Relaxed point defects in NdAsO4 (P21/c)

Each is one defect in a periodic cell, named by the atoms that it adds and removes. Nearby atoms may have rearranged, and its site needn't be the most stable one. Unless it was free, the lattice is the bulk crystal's, which may come from another functional.

Sb in place of one As atom (As11Nd12O48Sb, charge +2), loosely relaxed in r2SCAN:
72
Lattice="-6.6911 7.1266 0.0119 -1.789 -7.1266 -6.6937 -4.9021 -7.1266 6.7056" pbc="T T T"
O -8.408 -1.053 -5.797
As -7.449 -2.368 -5.28
O -4.182 -7.135 -5.027
As -5.347 -5.956 -4.682
Nd -2.002 -5.894 -4.711
O -4.412 -4.689 -4.055
O -6.299 -2.06 -4.102
O -6.505 -6.373 -3.514
O -6.509 0.835 -3.415
O -8.719 -0.738 -3.203
O -8.933 -5.013 -2.574
O -4.042 -2.485 -2.613
O -4.085 -9.58 -2.491
O -2.25 -5.141 -2.457
As -3.089 -1.227 -2.033
As -9.814 -1.138 -1.975
Nd -6.555 -8.167 -1.868
Nd -6.535 -1.02 -1.877
O -6.744 3.663 -1.854
O -4.18 0.04 -1.797
O -6.649 -3.436 -1.679
O -4.298 -7.101 -1.618
O -6.596 -10.568 -1.515
Nd -4.386 2.466 -1.519
Nd -4.438 -4.664 -1.41
As -7.813 -4.626 -1.374
Nd -11.099 -4.632 -1.338
As -7.813 2.456 -1.286
O -8.764 -8.69 -0.833
O -6.819 -5.901 -0.84
O -8.705 -1.531 -0.763
O -2.004 -1.488 -0.778
O -6.749 1.249 -0.729
O -8.836 -4.337 -0.026
O -2.178 -4.3 -0.016
O -4.7 4.456 0.025
O -4.361 -2.792 0.131
O -11.055 -2.643 0.605
O -6.649 -8.008 0.651
O -6.403 -1.058 0.685
O -11.39 -5.564 0.832
O -4.597 1.614 0.754
O -4.755 -5.674 0.876
As -5.489 -2.35 1.312
Nd -9.119 -9.628 1.395
O -8.927 0.098 1.444
Nd -8.752 -2.354 1.489
Nd -2.308 -2.413 1.503
O -9.224 -7.206 1.625
O -6.676 -3.514 1.621
Nd -7.126 -5.87 1.682
O -6.804 3.563 1.742
Nd -6.762 1.125 1.846
O -6.973 -10.549 1.861
Sb -5.798 -9.07 1.927
As -3.627 -6.248 1.972
As -10.301 -5.965 2.055
O -10.934 -3.144 2.082
O -4.46 -2.009 2.598
O -4.475 -7.622 2.737
O -9.17 -4.829 2.66
O -3.18 -5.004 3.007
O -6.828 -8.007 3.389
O -6.983 -0.794 3.367
O -6.907 -5.083 4
O -9.071 -2.389 4.07
As -8.047 -1.141 4.64
O -9.15 0.072 5.074
Nd -11.246 -1.117 5.223
As -5.963 -4.672 5.329
O -4.979 -5.959 5.866
O -7.168 -4.35 6.494

Sb in place of one As atom (As11Nd12O48Sb, charge +4), loosely relaxed in r2SCAN:
72
Lattice="-6.6911 7.1266 0.0119 -1.789 -7.1266 -6.6937 -4.9021 -7.1266 6.7056" pbc="T T T"
O -8.277 -1.227 -6.059
As -7.405 -2.569 -5.466
O -4.188 -7.21 -5.036
Nd -1.943 -6.335 -4.928
As -5.326 -5.992 -4.708
O -4.433 -4.693 -4.075
O -6.478 -2.147 -4.124
O -6.492 0.731 -3.705
O -6.503 -6.429 -3.568
O -1.83 -3.232 -3.333
O -8.683 -0.4 -3.019
O -1.899 -4.665 -2.892
O -10.48 -2.472 -2.762
O -8.715 -5.087 -2.687
O -4.191 -2.325 -2.643
Nd -6.703 -8.147 -1.984
As -9.808 -1.129 -1.964
Nd -6.546 -1.093 -1.956
As -3.215 -1.076 -1.995
O -4.38 -7.167 -1.705
Nd -10.78 -4.616 -1.683
O -4.376 0.108 -1.674
O -6.58 -3.516 -1.615
Nd -4.54 2.486 -1.554
Nd -4.492 -4.672 -1.522
As -7.732 -4.716 -1.368
O -6.617 3.711 -1.427
O -6.252 -10.583 -1.3
As -7.743 2.494 -1.23
O -6.833 1.141 -0.851
O -8.865 -8.803 -0.847
O -6.792 -6.025 -0.816
O -8.643 -1.552 -0.811
O -2.116 -1.551 -0.811
O -2.374 -4.451 -0.259
O -8.876 -4.378 -0.164
O -4.407 -2.872 0.128
O -10.78 -2.469 0.15
O -4.348 4.216 0.137
O -6.785 -8.504 0.713
O -4.631 -5.661 0.668
O -6.514 -1.26 0.747
O -4.533 1.531 0.687
O -7.514 -11.178 0.77
Sb -5.752 -10.086 0.789
O -11.517 -5.022 0.791
O -9.246 -6.935 1.345
As -5.539 -2.537 1.335
Nd -2.362 -2.532 1.431
Nd -8.725 -2.418 1.412
O -6.824 3.393 1.439
Nd -9.175 -9.377 1.554
O -9.018 -0.024 1.577
Nd -6.781 -6.196 1.663
O -6.677 -3.753 1.683
Nd -6.763 0.978 1.817
As -3.554 -6.05 1.903
As -10.306 -5.738 1.898
O -9.363 -4.547 2.632
O -4.527 -2.174 2.639
O -9.425 2.4 2.606
O -5.455 -10.15 2.775
O -4.712 -6.663 2.991
O -7.045 -0.834 3.426
O -7.041 -7.665 3.511
O -9.313 -2.269 4.003
As -8.178 -1.164 4.661
O -7.125 -4.395 4.831
Nd -11.525 -1.052 4.794
O -9.2 0.121 5.111
As -5.766 -4.56 5.727
O -5.186 -6.104 5.924

Sb in place of one As atom (As11Nd12O48Sb, charge -2), loosely relaxed in r2SCAN:
72
Lattice="-6.6911 7.1266 0.0119 -1.789 -7.1266 -6.6937 -4.9021 -7.1266 6.7056" pbc="T T T"
O -8.235 -1.082 -5.998
As -7.369 -2.397 -5.376
O -4.232 -7.239 -4.938
Nd -1.996 -6.094 -4.846
As -5.391 -6.041 -4.603
O -6.3 -2.085 -4.108
O -4.495 -4.732 -4.007
O -6.519 0.716 -3.519
O -6.502 -6.462 -3.395
O -8.694 -0.813 -3.231
O -4.031 -9.641 -2.654
O -2.189 -5.105 -2.596
O -4.02 -2.496 -2.59
O -8.822 -5.063 -2.525
As -9.811 -1.219 -2.025
As -3.123 -1.197 -1.966
Nd -6.535 -1.09 -1.909
Nd -6.558 -8.267 -1.714
O -4.28 -7.169 -1.681
O -4.305 -0.011 -1.681
O -6.683 3.674 -1.714
O -6.728 -10.685 -1.626
O -6.597 -3.542 -1.59
Nd -11.124 -4.62 -1.493
Nd -4.46 2.464 -1.485
Nd -4.375 -4.73 -1.382
As -7.79 2.437 -1.363
As -7.774 -4.72 -1.25
O -8.691 -1.584 -0.816
O -6.782 1.187 -0.794
O -8.803 -8.576 -0.738
O -6.802 -6.003 -0.678
O -2.081 -1.536 -0.69
O -2.227 -4.331 -0.164
O -8.915 -4.358 -0.06
O -11.113 -2.756 0.112
O -4.484 4.305 0.105
O -4.437 -2.914 0.201
O -11.355 -5.644 0.726
O -6.43 -1.13 0.702
O -6.69 -8.364 0.841
O -4.643 1.473 0.817
O -4.566 -5.762 0.865
O -7.071 -10.992 1.341
Nd -8.969 -9.652 1.413
Nd -9.019 -2.384 1.422
As -5.59 -2.447 1.368
Nd -2.375 -2.622 1.515
O -8.815 0.042 1.456
O -6.765 3.564 1.648
Sb -5.566 -9.738 1.705
O -6.783 -3.613 1.65
O -9.066 -7.082 1.753
Nd -6.702 -6.139 1.901
Nd -6.85 1.123 1.93
As -10.284 -5.935 2.008
As -3.533 -6.278 2.145
O -10.8 -0.9 2.438
O -4.534 -2.122 2.648
O -9.198 2.24 2.621
O -9.543 -4.553 2.653
O -4.65 -5.939 3.512
O -6.892 -0.795 3.486
O -6.865 -7.893 3.566
O -7.189 -5.127 4.066
O -8.977 -2.465 4.08
As -8.053 -1.169 4.659
Nd -11.445 -0.942 4.828
O -9.188 0.053 4.961
As -6.119 -4.746 5.329
O -5.322 -6.069 6.044
O -7.331 -4.265 6.424

Sb in place of one As atom (As11Nd12O48Sb, charge -1, atomic moments summing to 0.7 μB), loosely relaxed in r2SCAN:
72
Lattice="-6.6911 7.1266 0.0119 -1.789 -7.1266 -6.6937 -4.9021 -7.1266 6.7056" pbc="T T T"
O -8.353 -1.155 -5.947
As -7.392 -2.427 -5.36
O -4.199 -7.154 -4.969
Nd -1.949 -6.107 -4.834
As -5.387 -5.987 -4.644
O -6.323 -2.055 -4.112
O -4.546 -4.657 -4.029
O -6.508 0.737 -3.468
O -6.507 -6.427 -3.448
O -8.696 -0.802 -3.195
O -4.069 -9.587 -2.586
O -2.199 -5.08 -2.608
O -4.037 -2.477 -2.63
O -8.865 -5.073 -2.54
As -9.823 -1.174 -1.984
As -3.125 -1.177 -2.03
Nd -6.552 -1.09 -1.877
Nd -6.533 -8.253 -1.782
O -6.698 -10.702 -1.692
O -4.286 -7.104 -1.677
O -4.303 0.005 -1.731
O -6.676 3.624 -1.719
O -6.638 -3.524 -1.626
Nd -4.395 -4.657 -1.453
Nd -4.426 2.457 -1.505
Nd -11.084 -4.621 -1.411
As -7.781 -4.734 -1.291
As -7.816 2.423 -1.346
O -8.749 -8.56 -0.714
O -6.793 -6.002 -0.732
O -8.727 -1.517 -0.747
O -2.081 -1.493 -0.747
O -6.865 1.146 -0.742
O -2.249 -4.296 -0.157
O -8.887 -4.392 -0.057
O -4.442 -2.818 0.139
O -4.509 4.333 0.094
O -11.062 -2.867 0.195
O -6.499 -1.133 0.743
O -6.569 -8.292 0.776
O -11.334 -5.712 0.756
O -4.583 -5.663 0.79
O -4.654 1.478 0.774
O -7.092 -10.986 1.313
Nd -9.025 -9.634 1.418
As -5.57 -2.425 1.351
Nd -2.316 -2.483 1.471
Nd -8.967 -2.448 1.478
Sb -5.593 -9.717 1.658
O -6.71 -3.633 1.666
O -8.991 0.043 1.69
O -6.758 3.508 1.668
O -9.069 -7.14 1.779
Nd -6.772 -6.122 1.858
Nd -6.82 1.079 1.918
As -10.27 -5.978 2.043
As -3.517 -5.965 2.068
O -9.465 -4.614 2.645
O -4.491 -2.058 2.598
O -10.86 -1.613 2.635
O -9.282 2.48 2.63
O -4.652 -6.215 3.313
O -6.855 -7.956 3.483
O -6.86 -0.766 3.5
O -7.119 -5.203 4.087
O -8.794 -2.555 4.108
As -8.005 -1.179 4.68
Nd -11.433 -1.027 4.854
O -9.192 0 4.968
As -6.086 -4.746 5.351
O -5.193 -6.037 6.008
O -7.308 -4.288 6.442

Sb in place of one As atom (As11Nd12O48Sb, charge +1, atomic moments summing to 0.9 μB), loosely relaxed in r2SCAN:
72
Lattice="-6.6911 7.1266 0.0119 -1.789 -7.1266 -6.6937 -4.9021 -7.1266 6.7056" pbc="T T T"
O -8.369 -1.141 -5.925
As -7.419 -2.428 -5.349
O -4.195 -7.175 -4.988
Nd -1.974 -6.077 -4.778
As -5.374 -5.999 -4.679
O -4.485 -4.695 -4.061
O -6.341 -2.048 -4.111
O -6.52 -6.4 -3.495
O -6.503 0.773 -3.456
O -8.687 -0.777 -3.196
O -4.049 -9.59 -2.598
O -8.885 -5.077 -2.568
O -2.212 -5.114 -2.556
O -4.08 -2.483 -2.634
As -3.126 -1.196 -2.081
As -9.818 -1.166 -1.992
Nd -6.536 -8.194 -1.883
Nd -6.549 -1.08 -1.876
O -4.268 0.024 -1.806
O -4.297 -7.11 -1.683
O -6.644 -3.502 -1.667
O -6.678 3.594 -1.69
O -6.64 -10.653 -1.595
Nd -4.411 -4.665 -1.462
Nd -4.412 2.445 -1.473
Nd -11.042 -4.621 -1.425
As -7.786 -4.708 -1.34
As -7.824 2.397 -1.305
O -6.807 -5.976 -0.778
O -2.086 -1.495 -0.789
O -8.753 -8.644 -0.725
O -8.729 -1.511 -0.749
O -6.864 1.124 -0.715
O -8.998 -11.425 -0.149
O -8.878 -4.37 -0.084
O -2.253 -4.329 -0.108
O -4.442 -2.814 0.125
O -4.525 4.326 0.109
O -11.003 -2.828 0.198
O -6.535 -8.107 0.657
O -6.518 -1.14 0.747
O -4.64 1.477 0.744
O -11.354 -5.585 0.798
O -4.644 -5.614 0.789
As -5.56 -2.416 1.336
Nd -9.106 -9.644 1.493
Sb -5.606 -9.507 1.479
Nd -8.885 -2.475 1.462
Nd -2.318 -2.488 1.473
O -6.936 -10.794 1.723
O -9.126 -7.168 1.697
O -6.708 -3.612 1.682
O -9.08 -0.019 1.709
O -6.778 3.503 1.674
Nd -6.886 -6.021 1.847
Nd -6.836 1.071 1.885
As -10.275 -5.97 2.045
As -3.57 -5.983 2.041
O -9.338 -4.677 2.632
O -4.494 -2.054 2.59
O -9.387 2.45 2.684
O -10.97 -1.95 2.773
O -4.729 -6.439 3.213
O -6.869 -8.03 3.386
O -6.895 -0.748 3.499
O -7.062 -5.147 4.127
O -8.829 -2.537 4.105
As -8.019 -1.165 4.692
Nd -11.47 -1.053 4.963
O -9.211 -0.007 5.026
As -6.028 -4.71 5.397
O -5.116 -6.003 6.017

Sb in place of one As atom (As11Nd12O48Sb, charge +3, atomic moments summing to 0.9 μB), loosely relaxed in r2SCAN:
72
Lattice="-6.6911 7.1266 0.0119 -1.789 -7.1266 -6.6937 -4.9021 -7.1266 6.7056" pbc="T T T"
O -8.425 -1.056 -5.777
As -7.467 -2.373 -5.262
O -4.182 -7.132 -5.027
As -5.346 -5.955 -4.681
Nd -2.005 -5.909 -4.732
O -4.413 -4.686 -4.051
O -6.322 -2.068 -4.08
O -6.497 -6.374 -3.507
O -6.522 0.826 -3.417
O -8.719 -0.716 -3.17
O -8.937 -5.016 -2.563
O -4.029 -2.475 -2.63
O -4.099 -9.565 -2.474
O -2.237 -5.119 -2.49
As -3.085 -1.21 -2.046
As -9.822 -1.132 -1.955
Nd -6.551 -8.17 -1.872
Nd -6.527 -1.013 -1.863
O -6.745 3.674 -1.863
O -4.182 0.049 -1.804
O -6.656 -3.428 -1.676
O -4.293 -7.086 -1.581
O -6.592 -10.57 -1.521
Nd -4.385 2.473 -1.511
As -7.813 -4.622 -1.367
Nd -4.442 -4.641 -1.434
Nd -11.099 -4.63 -1.322
As -7.81 2.467 -1.296
O -8.752 -8.684 -0.814
O -6.81 -5.894 -0.835
O -2.003 -1.477 -0.791
O -8.719 -1.543 -0.738
O -6.753 1.258 -0.731
O -8.833 -4.339 -0.015
O -2.2 -4.293 -0.046
O -4.716 4.459 0.041
O -4.373 -2.794 0.126
O -6.594 -7.986 0.645
O -11.058 -2.671 0.633
O -6.41 -1.058 0.694
O -11.393 -5.57 0.834
O -4.599 1.622 0.761
O -4.763 -5.676 0.895
As -5.493 -2.35 1.314
Nd -9.163 -9.634 1.406
O -8.92 0.099 1.414
Nd -8.755 -2.373 1.523
Nd -2.312 -2.4 1.477
O -9.23 -7.211 1.627
O -6.675 -3.517 1.632
Nd -7.152 -5.859 1.688
O -6.829 3.56 1.746
O -6.986 -10.529 1.849
Sb -5.789 -9.061 1.946
Nd -6.755 1.128 1.853
As -3.621 -6.279 1.972
As -10.308 -5.972 2.063
O -10.956 -3.175 2.1
O -4.455 -2.005 2.593
O -4.431 -7.663 2.736
O -9.181 -4.831 2.668
O -3.187 -5.024 3.002
O -6.825 -7.985 3.372
O -6.983 -0.796 3.373
O -6.911 -5.08 4.007
O -9.06 -2.391 4.089
As -8.037 -1.14 4.655
O -9.141 0.078 5.077
Nd -11.23 -1.117 5.249
As -5.964 -4.67 5.335
O -4.976 -5.956 5.871
O -7.159 -4.353 6.509

Sb in place of one As atom (As23Nd24O96Sb), loosely relaxed in r2SCAN:
144
Lattice="-8.4801 7.1266 -6.6818 -8.4801 -7.1266 -6.6818 -3.1131 0 13.3993" pbc="T T T"
O -14.97 0.76 -10.137
O -12.543 -2.452 -9.309
As -11.618 -1.155 -8.718
Nd -15.028 -1.084 -8.557
O -12.784 0.032 -8.396
Nd -12.859 2.481 -8.147
O -10.555 -1.511 -7.459
O -15.353 1.11 -7.383
O -10.764 -4.327 -6.817
O -10.717 2.816 -6.816
O -12.96 -2.807 -6.564
O -8.354 -1.003 -6.041
O -8.271 6.02 -5.961
O -15.006 -1.117 -5.947
O -13.11 1.52 -5.909
As -14.083 -2.412 -5.353
As -7.356 4.72 -5.365
Nd -10.855 -2.497 -5.232
Sb -7.371 -2.387 -5.249
Nd -10.783 4.645 -5.214
O -8.708 -3.669 -4.987
O -17.556 -0.024 -4.963
O -10.88 -0.038 -4.98
O -8.528 3.54 -5.04
Nd -8.641 -6.072 -4.789
Nd -15.311 1.084 -4.786
Nd -8.632 1.103 -4.824
As -12.039 1.155 -4.655
O -13.007 -2.058 -4.099
O -11.101 2.445 -4.066
O -6.286 5.076 -4.109
O -11.158 -4.689 -4.035
O -6.072 -2.015 -3.963
O -13.171 0.761 -3.451
O -6.48 0.758 -3.453
O -8.638 -0.881 -3.301
O -15.361 -0.763 -3.198
O -8.689 6.341 -3.211
O -10.75 -2.469 -2.619
O -3.913 -2.507 -2.594
O -8.864 2 -2.565
O -15.549 2.05 -2.552
O -10.736 4.657 -2.608
O -8.881 -5.106 -2.547
As -9.784 -1.189 -2.062
As -16.493 -1.156 -1.992
As -3.074 -1.161 -2.006
As -9.82 5.954 -2.003
Nd -13.216 -1.094 -1.863
Nd -6.504 -1.062 -1.809
O -10.932 0.019 -1.756
O -17.647 0.04 -1.652
O -4.263 0.01 -1.698
O -6.643 3.591 -1.655
O -13.324 -3.54 -1.628
O -6.645 -3.537 -1.646
O -13.303 3.583 -1.631
Nd -11.063 2.464 -1.459
Nd -4.38 2.473 -1.473
Nd -11.076 -4.658 -1.443
As -7.803 -4.728 -1.302
As -14.46 2.389 -1.305
As -7.799 2.399 -1.316
O -8.73 -1.508 -0.783
O -15.417 -1.52 -0.741
O -2.007 -1.479 -0.737
O -13.524 1.094 -0.724
O -6.863 1.121 -0.7
O -8.742 5.61 -0.75
O -8.933 -4.322 -0.1
O -15.565 2.762 -0.073
O -8.935 2.8 -0.119
O -11.127 -2.796 0.132
O -4.453 -2.783 0.119
O -11.114 4.324 0.136
O -13.185 -1.115 0.738
O -11.314 -5.611 0.792
O -6.51 -1.115 0.751
O -11.319 1.499 0.764
O -4.649 1.503 0.774
O -18.031 1.553 0.821
As -12.26 -2.409 1.338
As -5.576 -2.409 1.34
As -12.239 4.72 1.344
Nd -15.681 -2.486 1.492
Nd -8.991 -2.477 1.48
Nd -8.992 4.651 1.481
O -13.427 -3.594 1.663
O -6.74 -3.596 1.661
O -15.792 -0.031 1.714
O -9.089 -0.033 1.703
O -2.412 -0.041 1.716
O -13.383 3.517 1.683
O -6.762 3.527 1.664
Nd -13.531 1.077 1.885
Nd -6.845 1.078 1.903
As -10.237 -5.96 2.047
As -3.584 1.142 2.035
As -10.253 1.156 2.027
As -16.949 1.159 2.061
O -9.307 -4.669 2.643
O -11.192 -2.058 2.6
O -4.499 -2.063 2.592
O -9.326 2.445 2.633
O -11.17 5.099 2.594
O -16.011 2.444 2.658
O -4.719 0.74 3.234
O -11.392 0.763 3.225
O -11.364 -6.343 3.258
O -13.599 -0.769 3.473
O -6.902 -0.77 3.476
O -13.754 -5.054 4.131
O -8.95 -2.453 4.08
O -13.77 2.033 4.131
O -7.087 2.045 4.133
O -8.946 4.683 4.09
As -8.026 -1.162 4.689
Nd -11.465 -1.057 4.829
Nd -4.759 -1.091 4.821
Nd -11.417 6.067 4.841
O -9.191 0.026 5.013
O -2.507 0.014 5.003
O -11.539 3.628 5.039
O -11.529 -3.511 5.13
Nd -9.288 2.478 5.248
Nd -9.252 -4.623 5.263
As -12.705 -4.705 5.41
As -12.698 2.438 5.371
As -6.009 2.4 5.386
O -6.93 -1.515 5.928
O -11.785 -6.001 6.01
O -5.075 1.111 5.984
O -11.743 1.165 5.965
O -7.141 2.795 6.589
O -9.207 -2.803 6.834
O -9.339 4.323 6.83
O -4.713 -1.129 7.434
O -9.526 1.514 7.486
Nd -7.12 -2.477 8.175
O -7.274 -0.016 8.398
Nd -5.029 1.088 8.593
As -8.456 1.15 8.745
O -7.534 2.449 9.343
O -5.066 -0.742 10.187

Sb in place of one As atom (As11Nd12O48Sb, charge +4), loosely relaxed in HSE06:
72
Lattice="-6.6911 7.1266 0.0119 -1.789 -7.1266 -6.6937 -4.9021 -7.1266 6.7056" pbc="T T T"
O -8.264 -1.233 -6.067
As -7.419 -2.581 -5.464
O -4.169 -7.211 -5.007
Nd -1.921 -6.364 -4.942
As -5.314 -6.001 -4.69
O -6.489 -2.145 -4.132
O -4.463 -4.696 -4.034
O -6.508 0.698 -3.737
O -6.506 -6.475 -3.585
O -1.825 -3.281 -3.343
O -8.682 -0.422 -3.041
O -1.849 -4.651 -2.904
O -10.482 -2.474 -2.78
O -8.699 -5.061 -2.705
O -4.193 -2.281 -2.662
Nd -6.719 -8.143 -1.983
As -9.814 -1.132 -1.988
Nd -6.556 -1.079 -1.978
As -3.222 -1.036 -2.014
O -4.378 -7.174 -1.715
Nd -10.758 -4.595 -1.695
O -4.392 0.138 -1.703
O -6.557 -3.521 -1.619
Nd -4.491 -4.66 -1.495
Nd -4.525 2.507 -1.542
As -7.718 -4.71 -1.384
O -6.598 3.73 -1.427
O -6.249 -10.599 -1.258
As -7.725 2.517 -1.24
O -6.847 1.152 -0.867
O -8.887 -8.761 -0.834
O -6.805 -6.031 -0.827
O -8.648 -1.543 -0.837
O -2.144 -1.512 -0.812
O -2.371 -4.396 -0.304
O -8.873 -4.35 -0.208
O -4.421 -2.908 0.166
O -10.773 -2.489 0.191
O -4.349 4.196 0.167
O -6.776 -8.527 0.712
O -4.605 -5.692 0.665
O -4.512 1.513 0.697
O -7.503 -11.189 0.788
Sb -5.747 -10.103 0.789
O -11.509 -5.032 0.788
O -6.523 -1.281 0.766
O -9.236 -6.919 1.374
As -5.567 -2.564 1.352
Nd -2.399 -2.54 1.422
Nd -8.742 -2.426 1.373
O -6.836 3.388 1.44
Nd -9.199 -9.356 1.537
Nd -6.738 -6.252 1.632
O -8.981 -0.021 1.586
O -6.703 -3.781 1.673
Nd -6.73 0.96 1.822
As -3.535 -6.071 1.91
As -10.313 -5.73 1.907
O -9.456 2.399 2.613
O -9.417 -4.522 2.651
O -4.556 -2.2 2.653
O -5.48 -10.188 2.76
O -4.697 -6.718 2.964
O -7.028 -7.617 3.522
O -7.016 -0.776 3.463
O -9.292 -2.238 4.01
As -8.177 -1.127 4.658
Nd -11.544 -1.034 4.8
O -7.139 -4.384 4.92
O -9.204 0.156 5.083
As -5.763 -4.571 5.769
O -5.194 -6.117 5.93

Sb in place of one As atom (As11Nd12O48Sb, charge +2), relaxed in HSE06:
72
Lattice="-6.6911 7.1266 0.0119 -1.789 -7.1266 -6.6937 -4.9021 -7.1266 6.7056" pbc="T T T"
O -8.366 -1.048 -5.809
As -7.45 -2.384 -5.285
O -4.163 -7.137 -5.012
As -5.339 -5.97 -4.685
Nd -1.97 -5.9 -4.69
O -4.428 -4.694 -4.055
O -6.315 -2.078 -4.096
O -6.505 -6.407 -3.539
O -6.514 0.8 -3.443
O -8.716 -0.707 -3.186
O -8.917 -4.999 -2.59
O -4.021 -2.504 -2.603
O -4.057 -9.591 -2.506
O -2.231 -5.114 -2.464
As -3.096 -1.226 -2.042
As -9.827 -1.134 -1.986
Nd -6.585 -8.151 -1.865
Nd -6.579 -1.01 -1.886
O -4.185 0.038 -1.823
O -6.732 3.678 -1.803
O -6.641 -3.425 -1.666
O -4.316 -7.102 -1.646
O -6.58 -10.567 -1.502
Nd -4.354 2.471 -1.515
Nd -4.411 -4.654 -1.404
Nd -11.084 -4.647 -1.354
As -7.812 -4.608 -1.383
As -7.807 2.472 -1.275
O -8.765 -8.685 -0.817
O -6.839 -5.887 -0.841
O -8.724 -1.502 -0.763
O -2.022 -1.465 -0.777
O -6.772 1.247 -0.726
O -8.854 -4.301 -0.064
O -2.198 -4.269 -0.039
O -4.681 4.42 0.047
O -4.371 -2.824 0.157
O -6.605 -7.958 0.644
O -11.052 -2.635 0.641
O -6.389 -1.056 0.682
O -4.583 1.588 0.746
O -11.368 -5.558 0.829
O -4.741 -5.679 0.895
As -5.506 -2.357 1.315
Nd -9.14 -9.649 1.394
Nd -8.782 -2.367 1.462
Nd -2.329 -2.4 1.472
O -8.921 0.094 1.485
O -9.206 -7.22 1.634
O -6.711 -3.504 1.6
Nd -7.122 -5.858 1.672
O -6.826 3.564 1.708
O -6.991 -10.519 1.838
Sb -5.82 -9.048 1.924
Nd -6.741 1.106 1.854
As -3.634 -6.271 1.998
As -10.29 -5.985 2.049
O -10.955 -3.108 2.09
O -4.47 -2.026 2.595
O -4.485 -7.642 2.735
O -9.171 -4.849 2.655
O -3.219 -5.058 3.066
O -6.822 -8.021 3.397
O -6.965 -0.76 3.407
O -6.873 -5.076 3.982
O -9.029 -2.41 4.067
As -8.043 -1.15 4.649
O -9.163 0.044 5.08
Nd -11.26 -1.104 5.237
As -5.951 -4.665 5.322
O -4.998 -5.964 5.866
O -7.174 -4.333 6.46

Sb in place of one As atom (As11Nd12O48Sb, charge +1, atomic moments summing to 0.9 μB), relaxed in HSE06:
72
Lattice="-6.6911 7.1266 0.0119 -1.789 -7.1266 -6.6937 -4.9021 -7.1266 6.7056" pbc="T T T"
O -8.326 -1.113 -5.923
As -7.445 -2.438 -5.34
Nd -4.29 -2.561 -5.244
O -4.187 -7.2 -4.991
Nd -1.999 -6.065 -4.764
As -5.382 -6.038 -4.696
O -4.508 -4.729 -4.086
O -6.374 -2.094 -4.089
O -6.537 0.712 -3.556
O -6.533 -6.436 -3.524
O -8.715 -0.782 -3.161
O -4.032 -2.546 -2.677
O -2.189 -5.107 -2.566
O -8.864 -5.044 -2.566
O -4.12 -9.567 -2.486
As -3.116 -1.233 -2.164
As -9.861 -1.132 -1.965
Nd -6.555 -8.193 -1.885
Nd -6.612 -1.061 -1.88
O -4.261 -0.015 -1.928
O -6.636 -10.683 -1.656
O -4.324 -7.055 -1.727
O -6.655 3.587 -1.66
O -6.644 -3.47 -1.626
Nd -11.041 -4.655 -1.5
Nd -4.391 -4.647 -1.455
Nd -4.347 2.457 -1.48
As -7.793 -4.671 -1.317
As -7.811 2.408 -1.31
O -2.057 -1.455 -0.879
O -6.837 -5.951 -0.758
O -8.694 -8.621 -0.681
O -8.84 -1.491 -0.679
O -6.908 1.099 -0.724
O -2.263 -4.282 -0.151
O -8.91 -4.292 -0.104
O -4.446 -2.789 0.107
O -4.538 4.289 0.139
O -11.154 -3.123 0.406
O -6.245 -8.062 0.594
O -4.631 1.43 0.714
O -4.605 -5.569 0.8
O -11.322 -5.367 0.829
O -6.534 -1.145 0.75
As -5.567 -2.415 1.32
Nd -2.362 -2.501 1.427
Nd -8.902 -2.489 1.55
O -9.128 -7.132 1.644
O -7.028 -10.752 1.728
Sb -5.721 -9.442 1.717
O -6.714 -3.611 1.67
O -9.056 -0.007 1.739
O -6.822 3.511 1.65
Nd -6.791 -6.02 1.827
Nd -6.818 1.052 1.906
As -10.246 -5.938 2.049
As -3.554 -5.978 2.051
O -4.495 -2.06 2.565
O -9.33 -4.675 2.689
O -9.369 2.465 2.674
O -10.944 -2.018 2.813
O -6.854 -8.144 3.248
O -4.697 -6.423 3.224
O -6.891 -0.734 3.534
O -7.032 -5.235 4.123
O -8.776 -2.539 4.158
As -7.977 -1.179 4.752
Nd -11.396 -1.04 4.949
O -9.171 -0.017 5.083
As -6.006 -4.74 5.37
O -5.087 -6.002 6.039
O -7.198 -4.304 6.499

Sb in place of one As atom (As11Nd12O48Sb), loosely relaxed in HSE06:
72
Lattice="-6.6911 7.1266 0.0119 -1.789 -7.1266 -6.6937 -4.9021 -7.1266 6.7056" pbc="T T T"
O -8.334 -1.141 -5.947
As -7.419 -2.437 -5.357
O -4.179 -7.168 -4.975
Nd -1.929 -6.089 -4.785
As -5.368 -6.003 -4.681
O -4.526 -4.681 -4.057
O -6.349 -2.05 -4.115
O -6.524 -6.429 -3.519
O -6.508 0.745 -3.474
O -8.691 -0.75 -3.183
O -4.012 -9.603 -2.615
O -8.858 -5.067 -2.567
O -2.193 -5.091 -2.56
O -4.049 -2.493 -2.627
As -3.139 -1.182 -2.076
As -9.831 -1.161 -1.996
Nd -6.594 -8.173 -1.87
Nd -6.592 -1.057 -1.883
O -4.294 0.021 -1.804
O -4.318 -7.114 -1.711
O -6.627 -3.488 -1.652
O -6.634 -10.659 -1.591
O -6.653 3.591 -1.628
Nd -4.361 2.482 -1.48
Nd -4.383 -4.652 -1.439
Nd -11.016 -4.616 -1.421
As -7.771 -4.689 -1.335
As -7.814 2.408 -1.299
O -6.816 -5.963 -0.769
O -2.096 -1.476 -0.788
O -8.768 -8.583 -0.713
O -8.749 -1.489 -0.745
O -6.916 1.103 -0.703
O -8.998 -11.4 -0.176
O -8.887 -4.324 -0.117
O -2.263 -4.291 -0.135
O -4.495 4.292 0.143
O -11.018 -2.851 0.171
O -4.444 -2.835 0.158
O -6.525 -8.108 0.66
O -6.501 -1.136 0.748
O -4.629 1.463 0.738
O -11.324 -5.625 0.795
O -4.617 -5.633 0.789
As -5.581 -2.427 1.343
Sb -5.609 -9.525 1.444
Nd -9.109 -9.646 1.469
Nd -8.963 -2.494 1.479
Nd -2.348 -2.506 1.466
O -6.942 -10.804 1.68
O -9.094 -7.173 1.749
O -6.737 -3.614 1.665
O -9.067 -0.019 1.738
O -6.783 3.503 1.658
Nd -6.82 -6.047 1.882
Nd -6.819 1.048 1.9
As -10.256 -5.987 2.052
As -3.563 -5.986 2.056
O -9.357 -4.681 2.64
O -4.515 -2.066 2.596
O -9.382 2.458 2.674
O -11.021 -2.026 2.754
O -4.724 -6.407 3.219
O -6.874 -8.004 3.413
O -6.895 -0.731 3.52
O -7.05 -5.152 4.131
O -8.806 -2.54 4.107
As -8.031 -1.167 4.7
Nd -11.489 -1.041 4.889
O -9.232 -0.009 4.989
As -6.02 -4.715 5.394
O -5.139 -6.012 6.032
